Relaxed surfaces of Y3SbW2O12 (Pc)

Miller indices refer to the conventional cell with roughly a = 7.6 Å, b = 5.3 Å, c = 11.4 Å, beta = 104.5°. A slab's termination, or an adsorbate's site, needn't be the most stable one. Unless it was free, the lattice is the bulk crystal's, which may come from another functional.

A (013) slab (96 O, 8 Sb, 16 W and 24 Y atoms), relaxed in r2SCAN with the first 58 atoms held:
144
Lattice="7.6259 0 0 -2.9051 19.6333 0 0 0 27.4023" pbc="T T F"
O 1.371 15.986 11.529
O 5.202 4.13 11.602
O 0.008 13.673 11.605
Y 3.081 2.973 11.934
W 0.981 5.791 11.898
Sb 4.724 6.082 11.867
W -0.472 15.599 11.904
O 6.829 0.463 11.954
Y -1.524 19.333 11.959
O 2.824 5.303 12.126
Y 6.941 2.743 12.16
O 1.967 9.948 12.16
Y 5.488 12.492 12.207
Sb 3.272 15.466 12.165
Y -0.071 8.95 12.349
Y 1.629 12.199 12.341
W 3.761 9.435 12.356
W 2.309 19.166 12.414
O -1.986 14.715 12.656
O 4.703 1.504 12.799
O 0.515 18.8 12.824
O -0.488 11.105 12.87
O 1.46 1.76 13.05
O 3.251 17.738 13.008
O -0.025 4.846 13.144
O 1.298 7.204 13.056
O 5.377 8.674 13.061
O 3.749 11.477 13.305
O -0.155 16.178 13.637
O 2.058 14.171 13.766
O -1.941 19.052 14.158
O 3.511 3.602 14.284
O 4.703 6.061 14.29
O 3.251 9.093 14.334
O 7.092 2.371 14.397
O -1.478 12.662 14.522
O 1.371 11.549 14.587
O 0.008 9.236 14.663
O 2.297 19.326 14.66
Sb 4.724 1.645 14.925
W 0.981 1.354 14.956
W -0.472 11.161 14.962
Y -1.524 14.896 15.016
O 3.924 15.659 15.012
Y 0.176 18.169 14.992
O 2.824 0.866 15.184
O 1.967 5.511 15.217
Sb 3.272 11.029 15.223
Y 4.036 17.939 15.218
Y 5.488 8.055 15.264
Y -0.071 4.513 15.407
W 3.761 4.998 15.413
Y 1.629 7.762 15.399
W 2.309 14.729 15.472
O 5.64 10.278 15.714
O -0.488 6.668 15.928
O 0.515 14.363 15.882
O 1.798 16.7 15.857
O 4.821 3.837 7.447
O 0.184 11.145 7.786
O 1.534 1.583 8.09
O 4.758 14.904 8.13
O 4.144 0.517 8.298
O 1.035 8.342 8.265
O 3.483 12.379 8.346
O 3.29 17.823 8.311
O -0.714 5.075 8.582
O -0.216 18.049 8.552
O 5.048 8.447 8.655
W 2.429 0.291 8.945
O 1.967 14.468 8.885
Sb 6.044 0.012 8.961
Y 0.944 3.744 9.043
O 2.862 9.822 9.003
W 0.965 10.169 9.004
Sb 4.796 10.414 8.964
W 5.131 4.059 9.112
Y -0.725 7.172 9.098
Y 3.033 7.493 9.111
W 3.811 13.861 9.239
Y -2.19 16.915 9.182
Y 0.013 13.412 9.366
Y 1.615 16.641 9.351
O 6.415 2.807 9.636
O 4.676 5.932 9.588
O 3.428 3.519 9.656
O -2.131 19.142 9.709
O -0.462 15.514 9.775
O 1.484 6.052 9.947
O 5.474 13.076 9.95
O -0.329 9.451 10.095
O 1.186 11.621 10.145
O 3.722 15.91 10.24
O 2.734 0.96 10.605
O 2.109 18.731 10.573
O 4.677 10.475 11.029
O 0.99 3.778 11.134
O 3.441 8.05 11.209
O 3.254 13.53 11.196
O -0.491 6.85 11.271
O -1.477 17.076 11.417
O 5.447 4.173 15.979
O 3.231 13.237 15.987
O 1.334 2.753 16.075
O 0.025 0.401 16.194
O -1.504 16.987 16.167
O 3.772 7.156 16.464
O 1.974 9.863 16.651
O -0.109 11.694 16.658
O -1.968 14.52 17.057
O 5.114 1.393 17.163
O 3.31 4.527 17.214
O 0.78 18.799 17.201
O 3.789 17.718 17.416
O 1.395 7.26 17.536
O 2.402 14.934 17.566
O 0.127 4.77 17.669
O 6.248 8.274 17.708
O 4.023 11.121 17.915
Y 0.133 13.605 18.01
Sb 2.033 16.915 17.952
W -0.519 6.653 18.125
Y -1.491 10.512 18.113
W -1.857 16.441 18.096
Y 5.546 3.594 18.158
Y 4.124 13.408 18.22
W 3.865 0.666 18.326
Y 1.648 3.169 18.279
Y 7.432 0.175 18.414
O 1.976 0.892 18.352
Sb 3.14 6.97 18.386
W 2.216 10.412 18.367
O 5.541 5.777 18.536
O -0.264 15.779 18.604
O 1.979 12.282 18.689
O 7.284 2.3 18.788
O -1.507 12.548 18.903
O -1.772 18.013 18.931
O 3.77 2.489 19.032
O 0.582 10.093 19.022
O 3.14 8.97 19.082
O 4.588 15.575 19.118
O 2.024 19.546 19.511
O 0.114 6.845 19.713

A (013) slab (96 O, 8 Sb, 16 W and 24 Y atoms), relaxed in r2SCAN with the first 60 atoms held:
144
Lattice="7.6259 0 0 -2.9051 19.6333 0 0 0 27.1989" pbc="T T F"
O 6.156 2.772 11.405
O 3.511 16.914 11.355
O 4.703 19.373 11.361
O -0.534 15.683 11.468
O 1.427 6.341 11.593
O 2.913 2.914 11.734
O 4.276 5.227 11.658
O 5.202 13.005 11.731
W 2.433 4.84 12.033
W 0.981 14.666 12.027
Sb 4.724 14.957 11.996
Y 1.381 8.574 12.087
O -0.797 9.337 12.083
Y 3.081 11.847 12.063
Y 0.767 1.734 12.335
Sb 6.177 4.708 12.294
Y -0.685 11.617 12.289
O 2.824 14.178 12.255
O 1.967 18.823 12.288
Y 4.534 1.44 12.47
W 5.214 8.408 12.543
Y -0.071 17.824 12.478
W 3.761 18.31 12.485
O 0.919 3.956 12.785
O 4.703 10.379 12.928
O 2.417 0.346 12.999
O 3.42 8.042 12.953
O 6.156 6.98 13.137
O 1.46 10.635 13.178
O 1.298 16.079 13.185
O -2.249 17.549 13.189
O -0.025 13.72 13.273
O 6.655 0.718 13.433
O 2.75 5.419 13.766
O 4.963 3.412 13.894
O 0.965 8.294 14.287
O 3.511 12.476 14.413
O 4.703 14.936 14.419
O -0.534 11.246 14.526
O 3.251 17.968 14.463
O 4.276 0.79 14.716
O 1.427 1.904 14.651
O 5.202 8.567 14.789
O 0.008 18.11 14.792
W 2.433 0.403 15.091
Y 1.381 4.137 15.145
O 6.829 4.9 15.141
Y 3.081 7.41 15.121
W 0.981 10.229 15.084
Sb 4.724 10.519 15.053
Y -0.685 7.18 15.347
O 2.824 9.74 15.313
O 1.967 14.386 15.346
Sb 6.177 0.27 15.351
Y -2.138 16.93 15.393
Y -0.071 13.387 15.536
W 3.761 13.872 15.542
Y 1.629 16.636 15.528
W 5.214 3.97 15.601
O -1.986 19.152 15.842
O 4.994 12.365 7.745
O 2.383 14.487 7.819
O 3.028 0.465 8.019
O 1.637 10.392 8.178
O 0.024 4.152 8.276
O 0.891 17.301 8.362
O 6.391 1.65 8.456
O 6.215 7.052 8.485
O 4.193 9.341 8.468
O 2.703 7.254 8.711
O 5.062 17.285 8.745
Y 1.488 13.016 8.93
Y 2.989 16.095 8.934
Sb 6.105 8.946 9
O -0.718 13.786 8.992
O 4.87 3.717 9.078
W 2.467 9.151 9.101
O 2.826 18.678 9.142
W 0.927 19.015 9.149
Sb 4.753 19.174 9.115
Y 0.715 6.173 9.327
Y -0.749 15.954 9.276
W 6.723 3.095 9.378
W 5.25 12.793 9.376
Y 2.936 2.604 9.497
Y 4.528 5.909 9.479
O 0.798 8.384 9.868
O 3.441 12.42 9.896
O 4.735 14.804 9.879
O 2.413 4.744 9.961
O 0.736 2.322 10.118
O -1.489 11.351 10.061
O 1.44 15.105 10.213
O 4.088 0.86 10.33
O -0.353 18.331 10.298
O 6.646 5.159 10.413
O 5.038 8 10.737
O 2.752 9.826 10.777
O 0.979 12.738 11.239
O 3.408 3.594 15.966
O 4.669 5.94 16.013
O 6.163 2.5 16.138
O -0.44 15.57 16.112
O 1.34 11.666 16.196
O 5.453 13.147 16.246
O 1.386 6.244 16.343
O 0.028 9.282 16.328
O 3.603 16.211 16.74
O 2.789 0.925 16.81
O 1.847 18.56 16.941
O 0.945 3.759 17.21
O 3.713 8.068 17.361
O 3.311 13.553 17.403
O -0.937 6.967 17.571
O 5.243 4.146 17.737
O 0.152 13.678 17.716
O 5.398 10.093 17.752
O -1.435 17.04 17.859
Y 3.009 2.91 18.077
Sb 4.937 6.134 18.096
W -0.482 15.465 18.064
W 1.02 5.729 18.239
O 6.907 0.269 18.271
Y 7.017 2.671 18.336
Y -1.466 19.451 18.273
O 1.963 9.834 18.394
Y 1.744 12.058 18.369
Y 5.602 12.343 18.4
Y -0.157 9.118 18.505
W 3.816 9.477 18.556
O 1.171 16.01 18.565
W 2.158 19.271 18.561
O 4.81 1.487 18.727
Sb 3.306 15.933 18.686
O 2.61 5.063 18.753
O 1.393 1.797 19.026
O 1.11 7.301 19.085
O -0.224 11.296 19.058
O -0.173 4.829 19.233
O 3.757 11.415 19.153
O -1.655 14.679 19.164
O 0.562 18.93 19.328
O 3.097 17.787 19.355
O 4.364 8.67 19.975

A (21-1) slab (96 O, 8 Sb, 16 W and 24 Y atoms), relaxed in r2SCAN with the first 58 atoms held:
144
Lattice="12.7118 0 0 6.3117 11.5963 0 0 0 27.6851" pbc="T T F"
O 12.017 3.663 11.736
O 8.57 9.337 11.674
Sb 7.327 3.937 11.796
O 11.705 8.584 11.86
W 10.454 9.944 12.01
W 16.815 9.952 12.017
O 11.742 11.285 12.015
Sb 13.906 4.303 12.099
Y 7.307 7.443 12.069
O 15.531 6.052 12.21
Y 4.324 1.816 12.286
Y 10.714 1.873 12.333
Y 7.233 11.119 12.367
O 9.661 3.974 12.45
W 10.799 5.38 12.533
Y 13.967 7.944 12.482
O 5.783 9.299 12.45
W 4.487 5.453 12.593
O 9.563 6.691 12.737
Y 7.569 0.003 12.764
O 12.769 5.949 12.832
O 9.403 11.586 12.771
O 6.674 5.332 13.113
O 6.386 2.058 13.209
O 16.09 8.64 13.217
O 3.813 3.803 13.307
O 16.132 11.324 13.312
O 12.816 1.385 13.414
O 10.18 9.375 13.824
O 13.381 9.667 13.861
O 4.631 6.161 14.254
O 10.995 5.165 14.431
O 7.551 7.824 14.378
O 13.726 3.678 14.546
O 7.521 10.485 14.537
O 10.769 2.169 14.568
O 4.543 1.506 14.779
O 14.302 7.428 14.842
Sb 9.611 7.702 14.902
O 7.678 0.753 14.966
W 6.426 2.112 15.116
W 12.787 2.12 15.123
O 7.715 3.454 15.12
Sb 16.19 8.068 15.205
Y 9.591 11.208 15.175
O 17.816 9.817 15.316
Y 6.608 5.581 15.392
Y 12.998 5.638 15.439
Y 3.206 3.287 15.473
Y 9.939 0.113 15.588
O 1.756 1.468 15.556
O 11.945 7.739 15.556
W 13.083 9.145 15.639
W 6.771 9.218 15.699
O 11.847 10.456 15.843
O 5.376 3.755 15.877
Y 9.854 3.768 15.87
O 15.053 9.714 15.937
O 8.884 1.959 7.66
O 13.61 5.922 7.752
O 3.246 2.576 8.02
O 6.894 6.069 8.038
O 2.286 0.11 8.095
O 15.644 7.778 8.392
O 9.619 5.11 8.521
O 9.458 7.786 8.699
O 12.586 9.522 8.709
O 5.914 9.773 8.71
Sb 11.75 11.431 8.676
O 13.247 2.511 8.782
Sb 11.668 0.008 9.026
W 8.367 6.284 9.008
W 14.709 6.268 9.048
O 16.056 11.396 9.016
W 2.082 1.66 9.079
O 3.655 5.419 9.119
O 7.326 0.195 9.245
Y 5.164 7.564 9.216
W 8.582 1.698 9.335
Y 4.826 3.357 9.262
Y 14.716 9.682 9.317
Y 8.197 9.837 9.298
O 7.233 2.961 9.511
Y 11.644 4.066 9.451
Y 11.516 7.968 9.691
O 10.301 2.457 9.862
O 7.244 7.858 9.883
O 4.938 1.27 9.973
O 10.397 10.054 10.072
O 13.795 4.963 10.173
O 13.824 7.552 10.193
O 1.365 0.218 10.357
O 16.752 9.042 10.45
O 2.805 2.498 10.607
O 8 5.617 10.701
O 11.099 5.914 10.704
O 17.745 11.488 11.219
O 5.263 4.037 11.313
O 5.24 6.663 11.347
O 8.66 1.351 11.391
O 14.756 9.961 11.503
O 8.915 9.102 16.238
O 12.113 0.885 16.275
O 8.659 5.841 16.275
O 12.104 3.512 16.405
O 6.053 7.591 16.366
O 15.005 5.099 16.673
O 6.193 1.591 16.905
O 9.221 1.788 17.036
O 6.859 9.966 17.414
O 9.941 11.572 17.43
O 3.481 2.547 17.546
O 13.286 9.105 17.539
O 16.06 7.427 17.562
O 16.75 10.891 17.6
O 12.734 5.876 17.656
O 6.714 5.213 17.877
O 9.99 4.459 18.009
Sb 11.818 11.138 17.991
Y 5.501 3.354 18.168
W 8.631 5.815 18.393
W 15.01 5.794 18.404
Y 15.41 9.331 18.413
Y 12.165 3.711 18.534
Y 5.454 7.098 18.465
Y 8.904 9.231 18.474
O 10.028 7.105 18.557
W 2.639 1.284 18.744
Y 12.146 7.601 18.739
W 8.909 1.624 18.812
O 13.73 2.066 18.772
O 7.595 7.498 18.757
Sb 18.292 10.874 18.761
O 4.004 5.306 18.918
O 11.053 9.554 18.9
O 7.463 2.584 19.203
O 17.554 9.096 19.315
O 14.817 11.538 19.276
O 14.115 4.631 19.416
O 14.314 7.314 19.361
O 8.39 11.225 19.36
O 10.429 2.169 19.565
O 3.742 1.763 20.003
O 8.442 5.196 19.981

A (110) slab (72 O, 6 Sb, 12 W and 18 Y atoms), relaxed in r2SCAN with the first 54 atoms held:
108
Lattice="9.3378 0 0 -2.3725 11.266 0 0 0 30.2186" pbc="T T F"
O 5.891 3.011 11.921
Y 6.791 8.311 11.933
O 1.236 2.844 12.002
O 5.522 6.335 12.076
O -0.037 8.459 12.122
O 4.529 8.607 12.167
O 6.457 0.649 12.428
Y 0.549 0.676 12.519
O 3.381 4.806 12.82
W 3.879 6.549 12.809
W 0.027 4.038 13.071
O 0.578 5.808 13.104
Sb 3.298 9.782 13.269
O 6.653 10.092 13.555
O 8.693 2.165 13.722
O 7.686 4.427 13.77
O 3.844 2.21 13.856
O 2.652 7.842 13.865
Y 6.469 2.361 14.043
O 7.262 7.747 14.065
Y 0.346 7.894 14.33
O 1.167 10.223 14.258
O 1.677 0.794 14.495
O 1.225 3.727 14.539
O 4.606 6.433 14.581
Sb 3.232 3.885 15.021
W 3.451 0.576 15.068
O 5.362 0.709 15.183
Y 6.748 5.898 15.251
W 6.617 9.342 15.256
O 4.714 9.448 15.341
O 5.684 3.769 15.644
O -0.388 6.242 15.725
Y 0.391 2.021 15.927
O -0.909 9.16 15.865
O 6.583 10.989 16.107
O 2.782 2.357 16.273
Y 3.681 7.656 16.284
O 7.464 2.189 16.354
O 2.412 5.68 16.428
O 6.191 7.804 16.474
O 1.419 7.952 16.519
O 0.974 11.26 16.78
Y 6.777 0.021 16.871
O 0.271 4.151 17.172
W 0.769 5.894 17.16
W 6.255 3.383 17.423
O 6.806 5.153 17.456
Sb 0.188 9.127 17.621
O 3.543 9.438 17.907
O 5.583 1.51 18.074
O 4.576 3.772 18.122
O 0.734 1.555 18.208
O -0.458 7.187 18.217
O 3.367 3.81 7.501
Y 3.579 1.512 8.426
O 3.414 6.58 8.549
W 2.922 4.898 8.852
O 0.598 10.833 9.142
O 1.133 4.987 9.271
O 2.147 2.401 9.497
O 7.21 2.547 9.454
O 1.033 8.426 9.742
O 4.188 10.823 9.802
Y 0.089 2.864 9.897
O 4.823 1.542 10.086
Y 3.177 8.597 10.072
O 3.917 4.387 10.221
W 6.642 1.146 10.639
O 7.577 6.659 10.656
Sb 6.529 4.796 10.76
O -1.523 10.002 10.785
W 0.314 10.006 10.773
O 8.557 1.117 10.886
Y 0.4 6.635 10.903
O -0.784 4.314 11.298
O 2.718 6.856 11.329
O 2.167 9.833 11.529
O 2.679 0.351 11.72
Y 3.548 2.599 11.655
Y 3.292 1.73 18.367
O 4.19 7.023 18.363
O -1.931 9.555 18.643
Y 6.533 7.266 18.685
O 7.974 0.106 18.752
O 7.335 3.147 18.928
O 1.461 5.737 18.926
Sb 0.469 3.148 19.499
O 1.514 8.767 19.519
W -1.961 11.164 19.524
O 2.206 0.112 19.596
Y 3.607 5.275 19.553
W 3.371 8.742 19.643
O 2.503 3.219 19.785
Y 6.873 1.329 20.125
O 5.838 5.51 20.205
O 5.265 8.382 20.246
Y 0.542 7.005 20.426
O 3.522 10.29 20.513
O -0.241 1.556 20.576
O 2.905 7.144 20.731
O -1.556 7.678 20.784
O -0.628 5.121 21.217
O 7.002 10.412 21.194
W 6.949 4.792 21.476
O 6.575 3.042 21.622
Sb 6.433 8.619 21.803
O 6.496 5.545 22.955
